Relaxed crystal structures

Lu2Ge2O7 (P41212), relaxed in B3LYP:
{"group": "P4_12_12", "cell": {"a": 6.792, "c": 12.368}, "sites": [["Lu", "8b", 0.8749, 0.3559, 0.1349], ["Ge", "8b", 0.9004, 0.1495, 0.6182], ["O", "4a", 0.8075, 0.1925, 0.75], ["O", "8b", 0.0789, 0.9651, 0.6217], ["O", "8b", 0.0635, 0.3372, 0.5705], ["O", "8b", 0.6808, 0.1406, 0.5447]]}

Lu2Ge2O7 (Pnma), relaxed in r2SCAN:
{"group": "Pnma", "cell": {"a": 13.55, "b": 8.086, "c": 5.197}, "sites": [["Lu", "8d", 0.1245, 0.5162, 0.3423], ["Ge", "4c", 0.3128, 0.25, 0.3758], ["Ge", "4c", 0.5517, 0.25, 0.6269], ["O", "8d", 0.262, 0.0726, 0.5108], ["O", "4c", 0.3453, 0.25, 0.0548], ["O", "4c", 0.4192, 0.25, 0.5823], ["O", "8d", 0.5502, 0.0653, 0.7981], ["O", "4c", 0.6098, 0.25, 0.3276]]}
